Relaxed crystal structures

Zn16Te4Se12Cl (R3m), no spin, relaxed in r2SCAN+rVV10:
{"group": "R3m", "cell": {"a": 8.198, "c": 40.566}, "sites": [["Zn", "3a", 0, 0, 0], ["Zn", "9b", 0.5036, 0.4964, -0.0031], ["Zn", "3a", 0, 0, 0.2392], ["Zn", "9b", 0.4998, 0.5002, 0.2388], ["Zn", "3a", 0, 0, 0.4916], ["Zn", "9b", 0.4998, 0.5002, 0.4937], ["Zn", "3a", 0, 0, 0.7446], ["Zn", "9b", 0.5018, 0.4982, 0.7459], ["Te", "3a", 0, 0, 0.3053], ["Te", "9b", 0.5025, 0.4975, 0.3041], ["Se", "3a", 0, 0, 0.0595], ["Se", "9b", 0.5093, 0.4907, 0.0554], ["Se", "3a", 0, 0, 0.5537], ["Se", "9b", 0.4995, 0.5005, 0.5544], ["Se", "3a", 0, 0, 0.8062], ["Se", "9b", 0.4923, 0.5077, 0.8092], ["Cl", "3a", 0, 0, 0.4308]]}
